Relaxed crystal structures

AgInTeS (I212121), relaxed in HSEsol:
{"group": "I2_12_12_1", "cell": {"a": 6.013, "b": 6.246, "c": 11.919}, "sites": [["Ag", "4c", 0, 0.25, 0.0976], ["In", "4c", 0, 0.25, 0.6174], ["Te", "4a", 0.7679, 0, 0.25], ["S", "4b", 0.25, 0.9768, 0]]}

Ag8CdIn7Te8S7I (P1), relaxed in HSEsol:
{"group": "P1", "cell": {"a": 8.772, "b": 8.738, "c": 12.007, "alpha": 89.75, "beta": 89.69, "gamma": 91.34}, "sites": [["Ag", "1a", 0.85, 0.125, 0.112], ["Ag", "1a", 0.3986, 0.6324, 0.0948], ["Ag", "1a", 0.6469, 0.3743, 0.3969], ["Ag", "1a", 0.1452, 0.8738, 0.3934], ["Ag", "1a", 0.8947, 0.622, 0.5878], ["Ag", "1a", 0.3909, 0.1218, 0.5962], ["Ag", "1a", 0.143, 0.4184, 0.8725], ["Ag", "1a", 0.6344, 0.8693, 0.8936], ["In", "1a", 0.8933, 0.1227, 0.6078], ["Cd", "1a", 0.3956, 0.6217, 0.603], ["In", "1a", 0.6363, 0.3777, 0.8725], ["In", "1a", 0.1399, 0.8419, 0.8547], ["In", "1a", 0.889, 0.6255, 0.1108], ["In", "1a", 0.426, 0.1341, 0.13], ["In", "1a", 0.1413, 0.3787, 0.3823], ["In", "1a", 0.6504, 0.8689, 0.3825], ["Te", "1a", 0.403, 0.3949, 0.2505], ["Te", "1a", 0.9034, 0.8806, 0.2444], ["Te", "1a", 0.3864, 0.3668, 0.7405], ["Te", "1a", 0.874, 0.8622, 0.7402], ["Te", "1a", 0.8939, 0.3807, 0.7398], ["Te", "1a", 0.4024, 0.8762, 0.7407], ["Te", "1a", 0.8878, 0.3716, 0.2465], ["Te", "1a", 0.393, 0.8692, 0.2484], ["I", "1a", 0.1482, 0.1197, -0.0046], ["S", "1a", 0.6553, 0.6113, -0.0065], ["S", "1a", 0.132, 0.1347, 0.4931], ["S", "1a", 0.6404, 0.6334, 0.4921], ["S", "1a", 0.1503, 0.615, 0.4915], ["S", "1a", 0.6549, 0.1113, 0.4942], ["S", "1a", 0.134, 0.6407, 0.0001], ["S", "1a", 0.6279, 0.1343, 0.9878]]}

Ag8CdIn7Te8S7At (P1), relaxed in HSEsol:
{"group": "P1", "cell": {"a": 8.79, "b": 8.756, "c": 12.019, "alpha": 89.73, "beta": 89.65, "gamma": 91.24}, "sites": [["Ag", "1a", 0.846, 0.125, 0.114], ["Ag", "1a", 0.405, 0.632, 0.0928], ["Ag", "1a", 0.6524, 0.3725, 0.3941], ["Ag", "1a", 0.1504, 0.8722, 0.3899], ["Ag", "1a", 0.9022, 0.6227, 0.5823], ["Ag", "1a", 0.3967, 0.1213, 0.593], ["Ag", "1a", 0.1471, 0.4278, 0.8627], ["Ag", "1a", 0.6397, 0.8667, 0.8882], ["In", "1a", 0.8993, 0.1213, 0.604], ["Cd", "1a", 0.4024, 0.6207, 0.5988], ["In", "1a", 0.6416, 0.3767, 0.8696], ["In", "1a", 0.1459, 0.8413, 0.8503], ["In", "1a", 0.8952, 0.6255, 0.1065], ["In", "1a", 0.4317, 0.1329, 0.1267], ["In", "1a", 0.1479, 0.377, 0.3784], ["In", "1a", 0.6559, 0.8674, 0.3795], ["Te", "1a", 0.4099, 0.3936, 0.2473], ["Te", "1a", 0.9085, 0.8794, 0.2414], ["Te", "1a", 0.3928, 0.3667, 0.7365], ["Te", "1a", 0.8803, 0.8606, 0.7357], ["Te", "1a", 0.897, 0.3805, 0.7344], ["Te", "1a", 0.4081, 0.8747, 0.7361], ["Te", "1a", 0.8936, 0.3732, 0.2438], ["Te", "1a", 0.3991, 0.8686, 0.2455], ["At", "1a", 0.1485, 0.1247, -0.009], ["S", "1a", 0.6611, 0.6103, -0.0099], ["S", "1a", 0.1379, 0.1335, 0.4894], ["S", "1a", 0.6469, 0.6322, 0.4886], ["S", "1a", 0.1573, 0.6132, 0.4874], ["S", "1a", 0.661, 0.1098, 0.4908], ["S", "1a", 0.1404, 0.6412, -0.0034], ["S", "1a", 0.6325, 0.1326, 0.9836]]}

Ag8In8AsTe7S7At (P1), relaxed in HSEsol:
{"group": "P1", "cell": {"a": 12.218, "b": 12.543, "c": 7.397, "alpha": 65.17, "beta": 65.17, "gamma": 90.06}, "sites": [["Ag", "1a", 0.9237, 0.0886, 0.229], ["Ag", "1a", 0.4441, 0.0602, 0.2087], ["Ag", "1a", 0.9657, 0.5735, 0.1875], ["Ag", "1a", 0.4671, 0.5722, 0.1952], ["Ag", "1a", 0.3512, 0.2052, 0.7469], ["Ag", "1a", 0.8012, 0.1661, 0.7939], ["Ag", "1a", 0.2998, 0.6755, 0.787], ["Ag", "1a", 0.8161, 0.6687, 0.7806], ["In", "1a", 0.0726, 0.9109, 0.7018], ["In", "1a", 0.5705, 0.9251, 0.7601], ["In", "1a", 0.068, 0.4278, 0.7601], ["In", "1a", 0.5749, 0.4337, 0.7573], ["In", "1a", 0.2293, 0.79, 0.2765], ["In", "1a", 0.7027, 0.8116, 0.2191], ["In", "1a", 0.2038, 0.3117, 0.2229], ["In", "1a", 0.7009, 0.3161, 0.2273], ["As", "1a", 0.2798, 0.8681, 0.5023], ["Te", "1a", 0.7695, 0.8675, 0.4876], ["Te", "1a", 0.2694, 0.3751, 0.4843], ["Te", "1a", 0.7719, 0.3723, 0.4896], ["Te", "1a", 1.003, 0.1208, 0.4992], ["Te", "1a", 0.5096, 0.1172, 0.4846], ["Te", "1a", 1.0133, 0.622, 0.483], ["Te", "1a", 0.5022, 0.6203, 0.5015], ["At", "1a", 0.1377, 0.9881, -0.0077], ["S", "1a", 0.6314, 0.9806, -0.0028], ["S", "1a", 0.1359, 0.4805, -0.0075], ["S", "1a", 0.6384, 0.4874, -0.0074], ["S", "1a", 0.3938, 0.2593, 0.0001], ["S", "1a", 0.8791, 0.2647, -0.0226], ["S", "1a", 0.3929, 0.7499, -0.0122], ["S", "1a", 0.8827, 0.7502, -0.0107]]}

Ag8In8AsTe7S7At (P1), no spin, relaxed in HSEsol:
{"group": "P1", "cell": {"a": 12.222, "b": 12.573, "c": 7.382, "alpha": 65.14, "beta": 65.27, "gamma": 90.14}, "sites": [["Ag", "1a", 0.915, 0.092, 0.237], ["Ag", "1a", 0.4705, 0.0739, 0.1751], ["Ag", "1a", 0.9501, 0.5549, 0.2078], ["Ag", "1a", 0.4737, 0.5687, 0.1836], ["Ag", "1a", 0.3572, 0.2106, 0.7309], ["Ag", "1a", 0.7864, 0.1772, 0.7797], ["Ag", "1a", 0.3096, 0.6607, 0.7888], ["Ag", "1a", 0.8111, 0.6642, 0.784], ["In", "1a", 0.0563, 0.9166, 0.7156], ["In", "1a", 0.5739, 0.9276, 0.7458], ["In", "1a", 0.0653, 0.4216, 0.7625], ["In", "1a", 0.5953, 0.4259, 0.7295], ["In", "1a", 0.2237, 0.7805, 0.2501], ["In", "1a", 0.7013, 0.8068, 0.2194], ["In", "1a", 0.21, 0.3121, 0.2108], ["In", "1a", 0.7073, 0.3244, 0.2382], ["Te", "1a", 0.2778, 0.8691, 0.4906], ["Te", "1a", 0.7723, 0.8663, 0.4808], ["Te", "1a", 0.2697, 0.3768, 0.477], ["As", "1a", 0.7767, 0.3694, 0.4834], ["Te", "1a", 1.0004, 0.1273, 0.4976], ["Te", "1a", 0.515, 0.1205, 0.4754], ["Te", "1a", 1.0083, 0.6159, 0.4839], ["Te", "1a", 0.5073, 0.6129, 0.4946], ["At", "1a", 0.139, 0.9878, -0.0111], ["S", "1a", 0.6362, 0.977, -0.013], ["S", "1a", 0.1352, 0.478, -0.0097], ["S", "1a", 0.6395, 0.4826, -0.0154], ["S", "1a", 0.3982, 0.2605, -0.0119], ["S", "1a", 0.875, 0.2647, 0.975], ["S", "1a", 0.3986, 0.7478, -0.0251], ["S", "1a", 0.8825, 0.745, -0.0091]]}

Ag8In8AsTe7S7At (P1), relaxed in r2SCAN:
{"group": "P1", "cell": {"a": 12.348, "b": 12.737, "c": 7.467, "alpha": 65.05, "beta": 65.14, "gamma": 90.03}, "sites": [["Ag", "1a", 0.9237, 0.0886, 0.229], ["Ag", "1a", 0.4454, 0.059, 0.2014], ["Ag", "1a", 0.9745, 0.5757, 0.1751], ["Ag", "1a", 0.474, 0.574, 0.1881], ["Ag", "1a", 0.3626, 0.2066, 0.7375], ["Ag", "1a", 0.8018, 0.1653, 0.7938], ["Ag", "1a", 0.2974, 0.6748, 0.7898], ["Ag", "1a", 0.8207, 0.6656, 0.7827], ["In", "1a", 0.0771, 0.9115, 0.6972], ["In", "1a", 0.5754, 0.9243, 0.7548], ["In", "1a", 0.0736, 0.4267, 0.7535], ["In", "1a", 0.5801, 0.4342, 0.7512], ["In", "1a", 0.2337, 0.7898, 0.2725], ["In", "1a", 0.7064, 0.8107, 0.2166], ["In", "1a", 0.2081, 0.31, 0.2207], ["In", "1a", 0.706, 0.3155, 0.2231], ["As", "1a", 0.2835, 0.8673, 0.499], ["Te", "1a", 0.7748, 0.8657, 0.4848], ["Te", "1a", 0.2761, 0.3748, 0.4781], ["Te", "1a", 0.7777, 0.3737, 0.4827], ["Te", "1a", 0.0061, 0.1204, 0.4966], ["Te", "1a", 0.5157, 0.1162, 0.476], ["Te", "1a", 0.0181, 0.6212, 0.4786], ["Te", "1a", 0.5049, 0.6205, 0.5003], ["At", "1a", 0.1433, 0.9884, -0.0131], ["S", "1a", 0.6351, 0.979, -0.0064], ["S", "1a", 0.1404, 0.4777, -0.0115], ["S", "1a", 0.6429, 0.4861, -0.0112], ["S", "1a", 0.3992, 0.2599, -0.0046], ["S", "1a", 0.884, 0.2651, -0.0291], ["S", "1a", 0.3974, 0.7501, -0.0168], ["S", "1a", 0.8871, 0.7508, -0.0144]]}

Ag8HgIn8GeTe7S7 (P1), relaxed in HSEsol:
{"group": "P1", "cell": {"a": 12.373, "b": 12.669, "c": 7.297, "alpha": 64.63, "beta": 63.9, "gamma": 89.53}, "sites": [["Ag", "1a", 0.936, 0.083, 0.215], ["Ag", "1a", 0.4515, 0.0455, 0.2043], ["Ag", "1a", 0.9864, 0.578, 0.167], ["Ag", "1a", 0.4754, 0.5688, 0.1956], ["Ag", "1a", 0.3625, 0.2022, 0.7246], ["Ag", "1a", 0.8051, 0.1638, 0.778], ["Ag", "1a", 0.2558, 0.6439, 0.777], ["Ag", "1a", 0.8258, 0.6544, 0.7619], ["In", "1a", 0.0704, 0.8865, 0.6885], ["In", "1a", 0.5852, 0.918, 0.7519], ["In", "1a", 0.0715, 0.4192, 0.7359], ["In", "1a", 0.5826, 0.4246, 0.7523], ["In", "1a", 0.2603, 0.7856, 0.3131], ["In", "1a", 0.702, 0.8004, 0.2218], ["In", "1a", 0.2127, 0.2899, 0.2184], ["In", "1a", 0.7104, 0.3103, 0.2211], ["Ge", "1a", 0.2941, 0.8654, 0.565], ["Te", "1a", 0.7855, 0.8611, 0.4657], ["Te", "1a", 0.2782, 0.3662, 0.4649], ["Te", "1a", 0.786, 0.3742, 0.4692], ["Te", "1a", 0.0078, 0.1049, 0.5013], ["Te", "1a", 0.5227, 0.1091, 0.4737], ["Te", "1a", 0.0404, 0.63, 0.4495], ["Te", "1a", 0.4992, 0.6104, 0.5217], ["Hg", "1a", 0.1559, 0.9942, 0.004], ["S", "1a", 0.6425, 0.9751, -0.0117], ["S", "1a", 0.1236, 0.4438, 0.0102], ["S", "1a", 0.6441, 0.4786, -0.0112], ["S", "1a", 0.4061, 0.2446, -0.0115], ["S", "1a", 0.8857, 0.2551, -0.0368], ["S", "1a", 0.406, 0.7503, -0.0117], ["S", "1a", 0.8759, 0.7335, -0.0097]]}

Ag8HgCdIn7AsTe7S7 (P1), no spin, relaxed in HSEsol:
{"group": "P1", "cell": {"a": 12.209, "b": 12.569, "c": 7.386, "alpha": 65.21, "beta": 64.73, "gamma": 90.21}, "sites": [["Ag", "1a", 0.936, 0.083, 0.215], ["Ag", "1a", 0.4701, 0.0641, 0.1742], ["Ag", "1a", 0.9766, 0.5632, 0.1791], ["Ag", "1a", 0.474, 0.5658, 0.1865], ["Ag", "1a", 0.3663, 0.2055, 0.7301], ["Ag", "1a", 0.8083, 0.1679, 0.7806], ["Ag", "1a", 0.3051, 0.6762, 0.766], ["Ag", "1a", 0.8259, 0.6606, 0.7694], ["In", "1a", 0.0749, 0.9029, 0.6703], ["In", "1a", 0.5831, 0.9206, 0.7398], ["In", "1a", 0.0709, 0.4168, 0.7549], ["In", "1a", 0.5909, 0.4345, 0.7411], ["In", "1a", 0.2514, 0.7649, 0.2952], ["In", "1a", 0.7112, 0.8061, 0.205], ["In", "1a", 0.2163, 0.3089, 0.2042], ["Cd", "1a", 0.7034, 0.3103, 0.2187], ["As", "1a", 0.2936, 0.876, 0.4818], ["Te", "1a", 0.7853, 0.8615, 0.4664], ["Te", "1a", 0.2759, 0.3663, 0.4775], ["Te", "1a", 0.7791, 0.3679, 0.4753], ["Te", "1a", 0.0123, 0.1169, 0.4852], ["Te", "1a", 0.5109, 0.1048, 0.4864], ["Te", "1a", 0.0278, 0.6187, 0.4655], ["Te", "1a", 0.5098, 0.6159, 0.4901], ["Hg", "1a", 0.1478, 1.0082, -0.0537], ["S", "1a", 0.6457, 0.975, -0.0243], ["S", "1a", 0.1478, 0.4749, -0.0266], ["S", "1a", 0.6449, 0.4867, -0.0194], ["S", "1a", 0.4066, 0.2573, -0.0158], ["S", "1a", 0.8876, 0.2538, -0.0294], ["S", "1a", 0.4031, 0.7431, -0.0272], ["S", "1a", 0.893, 0.7422, -0.0206]]}

Ag8In8SbTe7S7At (P1), relaxed in HSEsol:
{"group": "P1", "cell": {"a": 12.331, "b": 12.698, "c": 7.391, "alpha": 64.74, "beta": 64.99, "gamma": 90.05}, "sites": [["Ag", "1a", 0.9237, 0.0886, 0.229], ["Ag", "1a", 0.4614, 0.0704, 0.1895], ["Ag", "1a", 0.9712, 0.5739, 0.183], ["Ag", "1a", 0.4712, 0.5691, 0.1947], ["Ag", "1a", 0.3549, 0.2043, 0.7428], ["Ag", "1a", 0.7987, 0.1685, 0.7947], ["Ag", "1a", 0.2957, 0.6616, 0.7996], ["Ag", "1a", 0.8195, 0.6678, 0.775], ["In", "1a", 0.0628, 0.9111, 0.7105], ["In", "1a", 0.5743, 0.9225, 0.757], ["In", "1a", 0.071, 0.4253, 0.7566], ["In", "1a", 0.577, 0.4333, 0.7564], ["In", "1a", 0.2338, 0.7876, 0.2616], ["In", "1a", 0.7017, 0.8087, 0.222], ["In", "1a", 0.2053, 0.3059, 0.226], ["In", "1a", 0.7056, 0.317, 0.2248], ["Sb", "1a", 0.2853, 0.8706, 0.5029], ["Te", "1a", 0.7725, 0.8671, 0.4823], ["Te", "1a", 0.2715, 0.3729, 0.4813], ["Te", "1a", 0.7733, 0.3747, 0.4868], ["Te", "1a", 0, 0.1214, 0.5017], ["Te", "1a", 0.5164, 0.1181, 0.4837], ["Te", "1a", 0.0174, 0.6201, 0.4805], ["Te", "1a", 0.5033, 0.6173, 0.5032], ["At", "1a", 0.1383, 0.9874, -0.0083], ["S", "1a", 0.6372, 0.9782, -0.0096], ["S", "1a", 0.1343, 0.4714, -0.0009], ["S", "1a", 0.6419, 0.4856, -0.0101], ["S", "1a", 0.3962, 0.2603, -0.005], ["S", "1a", 0.881, 0.2653, -0.0255], ["S", "1a", 0.3998, 0.7466, -0.0194], ["S", "1a", 0.8784, 0.7462, -0.0054]]}

Ag8In8SbTe7S7I (P1), relaxed in HSEsol:
{"group": "P1", "cell": {"a": 12.312, "b": 12.684, "c": 7.38, "alpha": 64.73, "beta": 64.99, "gamma": 90.04}, "sites": [["Ag", "1a", 0.929, 0.0866, 0.223], ["Ag", "1a", 0.4616, 0.072, 0.1871], ["Ag", "1a", 0.9698, 0.5739, 0.1828], ["Ag", "1a", 0.4693, 0.5696, 0.1939], ["Ag", "1a", 0.347, 0.1982, 0.7499], ["Ag", "1a", 0.798, 0.1691, 0.7953], ["Ag", "1a", 0.2948, 0.6624, 0.7977], ["Ag", "1a", 0.8177, 0.6678, 0.7763], ["In", "1a", 0.0626, 0.9123, 0.7123], ["In", "1a", 0.5736, 0.923, 0.7565], ["In", "1a", 0.07, 0.4257, 0.7556], ["In", "1a", 0.575, 0.4326, 0.7568], ["In", "1a", 0.2317, 0.7895, 0.2616], ["In", "1a", 0.7006, 0.8089, 0.2224], ["In", "1a", 0.2041, 0.3063, 0.2255], ["In", "1a", 0.7047, 0.3165, 0.2248], ["Sb", "1a", 0.285, 0.8722, 0.5017], ["Te", "1a", 0.7718, 0.8672, 0.4822], ["Te", "1a", 0.2704, 0.3724, 0.4818], ["Te", "1a", 0.7721, 0.3748, 0.4868], ["Te", "1a", -0.0011, 0.1216, 0.5019], ["Te", "1a", 0.5148, 0.1181, 0.4843], ["Te", "1a", 0.0159, 0.621, 0.48], ["Te", "1a", 0.5021, 0.6175, 0.5026], ["I", "1a", 0.137, 0.9853, -0.0079], ["S", "1a", 0.6363, 0.9786, -0.0097], ["S", "1a", 0.1331, 0.4722, -0.0017], ["S", "1a", 0.6404, 0.4851, -0.0098], ["S", "1a", 0.3939, 0.2599, -0.007], ["S", "1a", 0.8809, 0.264, -0.0235], ["S", "1a", 0.3977, 0.7479, -0.0194], ["S", "1a", 0.8781, 0.7471, -0.0057]]}

Ag8BiIn8Te7S7At (P1), relaxed in HSEsol:
{"group": "P1", "cell": {"a": 12.318, "b": 12.737, "c": 7.388, "alpha": 64.74, "beta": 64.99, "gamma": 90.14}, "sites": [["Ag", "1a", 0.9237, 0.0886, 0.229], ["Ag", "1a", 0.4848, 0.0809, 0.1589], ["Ag", "1a", 0.9782, 0.575, 0.1754], ["Ag", "1a", 0.4721, 0.5698, 0.1894], ["Ag", "1a", 0.3456, 0.1985, 0.7404], ["Ag", "1a", 0.7872, 0.1685, 0.7937], ["Ag", "1a", 0.2783, 0.649, 0.8087], ["Ag", "1a", 0.8165, 0.6651, 0.7668], ["In", "1a", 0.0586, 0.9067, 0.711], ["In", "1a", 0.5726, 0.9174, 0.75], ["In", "1a", 0.0685, 0.4202, 0.7493], ["In", "1a", 0.5726, 0.4304, 0.7529], ["In", "1a", 0.2395, 0.7863, 0.2617], ["In", "1a", 0.7003, 0.8025, 0.2205], ["In", "1a", 0.2034, 0.2967, 0.2269], ["In", "1a", 0.7065, 0.3171, 0.2184], ["Bi", "1a", 0.294, 0.8756, 0.5036], ["Te", "1a", 0.773, 0.8658, 0.4732], ["Te", "1a", 0.2717, 0.3723, 0.4703], ["Te", "1a", 0.773, 0.3774, 0.4789], ["Te", "1a", -0.0066, 0.1174, 0.5117], ["Te", "1a", 0.5172, 0.1175, 0.4813], ["Te", "1a", 0.0201, 0.6204, 0.4762], ["Te", "1a", 0.4972, 0.6153, 0.5065], ["At", "1a", 0.1346, 0.9828, -0.0025], ["S", "1a", 0.6369, 0.9714, -0.0163], ["S", "1a", 0.1267, 0.4583, 0.0048], ["S", "1a", 0.6391, 0.4824, -0.014], ["S", "1a", 0.3946, 0.2547, -0.0124], ["S", "1a", 0.8779, 0.2608, -0.0289], ["S", "1a", 0.3978, 0.7431, -0.0268], ["S", "1a", 0.8752, 0.7398, -0.0074]]}

Ag6In6SbTe5S5At (P1), relaxed in HSEsol:
{"group": "P1", "cell": {"a": 8.843, "b": 13.869, "c": 7.44, "alpha": 55.19, "beta": 90.58, "gamma": 73.13}, "sites": [["Ag", "1a", 0.822, 0.004, 0.235], ["Ag", "1a", 0.1968, 0.3511, 0.1881], ["Ag", "1a", 0.5192, 0.6963, 0.171], ["Ag", "1a", 0.9302, 0.3663, 0.7365], ["Ag", "1a", 0.301, 0.648, 0.7755], ["Ag", "1a", 0.6105, 0.9575, 0.8081], ["In", "1a", 0.127, 0.9831, 0.6938], ["In", "1a", 0.4578, 0.3269, 0.7574], ["In", "1a", 0.7915, 0.6581, 0.7548], ["In", "1a", 0.4063, 0.0061, 0.26], ["In", "1a", 0.6995, 0.3375, 0.2212], ["In", "1a", 0.0384, 0.6713, 0.218], ["Sb", "1a", 0.3352, 0.0996, 0.4941], ["Te", "1a", 0.6509, 0.4321, 0.4668], ["Te", "1a", 0.0028, 0.7512, 0.4872], ["Te", "1a", 0.8024, 0.0777, 0.5061], ["Te", "1a", 0.1605, 0.4128, 0.4882], ["Te", "1a", 0.4968, 0.7486, 0.4803], ["At", "1a", 0.081, 0.0795, -0.0166], ["S", "1a", 0.4309, 0.4091, -0.0161], ["S", "1a", 0.7704, 0.7304, -0.0029], ["S", "1a", 0.8984, 0.424, -0.0014], ["S", "1a", 0.2317, 0.7503, -0.0209], ["S", "1a", 0.5633, 0.0931, 0.969]]}

Ag8In8SbTe7S7At (P1), relaxed in HSEsol:
{"group": "P1", "cell": {"a": 12.21, "b": 12.554, "c": 7.46, "alpha": 65.12, "beta": 65.83, "gamma": 90.08}, "sites": [["Ag", "1a", 0.943, 0.08, 0.205], ["Ag", "1a", 0.4915, 0.0902, 0.1635], ["Ag", "1a", 0.9684, 0.5776, 0.2016], ["Ag", "1a", 0.476, 0.5763, 0.1862], ["Ag", "1a", 0.3512, 0.2029, 0.7594], ["Ag", "1a", 0.8244, 0.1788, 0.7885], ["Ag", "1a", 0.33, 0.6545, 0.8307], ["Ag", "1a", 0.8265, 0.6803, 0.785], ["In", "1a", 0.0631, 0.9432, 0.7839], ["In", "1a", 0.5768, 0.9349, 0.7586], ["In", "1a", 0.0823, 0.4322, 0.7647], ["In", "1a", 0.5831, 0.4402, 0.7591], ["In", "1a", 0.2092, 0.8142, 0.21], ["In", "1a", 0.7097, 0.8166, 0.2262], ["In", "1a", 0.2098, 0.3144, 0.2328], ["In", "1a", 0.7141, 0.3238, 0.2221], ["At", "1a", 0.2762, 0.8694, 0.5067], ["Te", "1a", 0.7705, 0.8719, 0.4993], ["Te", "1a", 0.2802, 0.3831, 0.4821], ["Te", "1a", 0.7766, 0.3772, 0.4952], ["Te", "1a", 1.0085, 0.1277, 0.4862], ["Te", "1a", 0.5201, 0.1293, 0.4819], ["Te", "1a", 1.0151, 0.621, 0.5032], ["Te", "1a", 0.512, 0.6247, 0.4936], ["Sb", "1a", 0.1526, 1.0228, -0.0077], ["S", "1a", 0.6483, 0.9893, -0.0135], ["S", "1a", 0.1446, 0.4874, 0.0013], ["S", "1a", 0.6501, 0.4951, -0.0113], ["S", "1a", 0.4014, 0.2687, -0.0028], ["S", "1a", 0.8927, 0.2705, -0.0134], ["S", "1a", 0.3992, 0.7596, 0.0005], ["S", "1a", 0.892, 0.7617, -0.0049]]}

Ag8In8SbTe7S7I (P1), relaxed in HSEsol:
{"group": "P1", "cell": {"a": 12.155, "b": 12.493, "c": 7.458, "alpha": 65.37, "beta": 65.85, "gamma": 90.01}, "sites": [["Ag", "1a", 0.937, 0.083, 0.211], ["Ag", "1a", 0.4482, 0.066, 0.2026], ["Ag", "1a", 0.9504, 0.5727, 0.1763], ["Ag", "1a", 0.4663, 0.5785, 0.1882], ["Ag", "1a", 0.328, 0.189, 0.7683], ["Ag", "1a", 0.8017, 0.1654, 0.8045], ["Ag", "1a", 0.3039, 0.6624, 0.8021], ["Ag", "1a", 0.7917, 0.6725, 0.8118], ["In", "1a", 0.0696, 0.9234, 0.7249], ["In", "1a", 0.5687, 0.9281, 0.7575], ["In", "1a", 0.0694, 0.4151, 0.7803], ["In", "1a", 0.569, 0.4308, 0.7631], ["In", "1a", 0.2281, 0.8277, 0.2174], ["In", "1a", 0.6976, 0.8123, 0.2255], ["In", "1a", 0.1988, 0.3073, 0.2336], ["In", "1a", 0.6989, 0.3168, 0.2371], ["Sb", "1a", 0.2781, 0.8628, 0.5091], ["Te", "1a", 0.7669, 0.87, 0.4894], ["Te", "1a", 0.2701, 0.3807, 0.4805], ["Te", "1a", 0.769, 0.3714, 0.5015], ["Te", "1a", 0.9951, 0.1243, 0.4981], ["Te", "1a", 0.5073, 0.122, 0.4854], ["I", "1a", 1.0087, 0.6181, 0.4972], ["Te", "1a", 0.5014, 0.6185, 0.4999], ["Te", "1a", 0.1288, 0.9991, -0.0136], ["S", "1a", 0.631, 0.9829, -0.005], ["S", "1a", 0.1292, 0.4801, 0.0049], ["S", "1a", 0.6331, 0.4846, -0.0011], ["S", "1a", 0.3867, 0.2599, -0.0035], ["S", "1a", 0.8763, 0.2644, -0.0119], ["S", "1a", 0.39, 0.7545, 0.985], ["S", "1a", 0.8788, 0.7562, -0.0087]]}

Ag8In8AsTe7S7I (P1), no spin, relaxed in HSEsol:
{"group": "P1", "cell": {"a": 12.181, "b": 12.563, "c": 7.396, "alpha": 64.74, "beta": 65.37, "gamma": 90.14}, "sites": [["Ag", "1a", 0.925, 0.088, 0.227], ["Ag", "1a", 0.4718, 0.0747, 0.1867], ["Ag", "1a", 0.9893, 0.5702, 0.2075], ["Ag", "1a", 0.469, 0.5695, 0.1939], ["Ag", "1a", 0.3474, 0.2101, 0.7517], ["Ag", "1a", 0.804, 0.179, 0.7897], ["Ag", "1a", 0.308, 0.6729, 0.8033], ["Ag", "1a", 0.8356, 0.6741, 0.7761], ["In", "1a", 0.059, 0.9226, 0.7305], ["In", "1a", 0.5723, 0.9303, 0.7607], ["In", "1a", 0.0644, 0.4469, 0.7379], ["In", "1a", 0.579, 0.4392, 0.753], ["In", "1a", 0.2063, 0.7691, 0.2846], ["In", "1a", 0.7044, 0.8136, 0.2266], ["In", "1a", 0.2097, 0.3182, 0.2168], ["In", "1a", 0.7045, 0.3214, 0.2214], ["Te", "1a", 0.2754, 0.875, 0.492], ["Te", "1a", 0.7692, 0.8675, 0.4985], ["Te", "1a", 0.266, 0.3787, 0.488], ["Te", "1a", 0.7756, 0.3825, 0.4781], ["Te", "1a", 1.003, 0.1296, 0.4924], ["Te", "1a", 0.5086, 0.1232, 0.4918], ["As", "1a", 0.0013, 0.623, 0.4944], ["Te", "1a", 0.5026, 0.6236, 0.4968], ["I", "1a", 0.1386, 0.9894, 0.9965], ["S", "1a", 0.6403, 0.9856, 0.9906], ["S", "1a", 0.142, 0.4838, 0.9815], ["S", "1a", 0.6446, 0.4946, 0.9832], ["S", "1a", 0.3981, 0.2629, 0.9981], ["S", "1a", 0.8823, 0.2685, 0.9784], ["S", "1a", 0.3941, 0.7536, 0.9947], ["S", "1a", 0.8851, 0.7498, 1.0071]]}
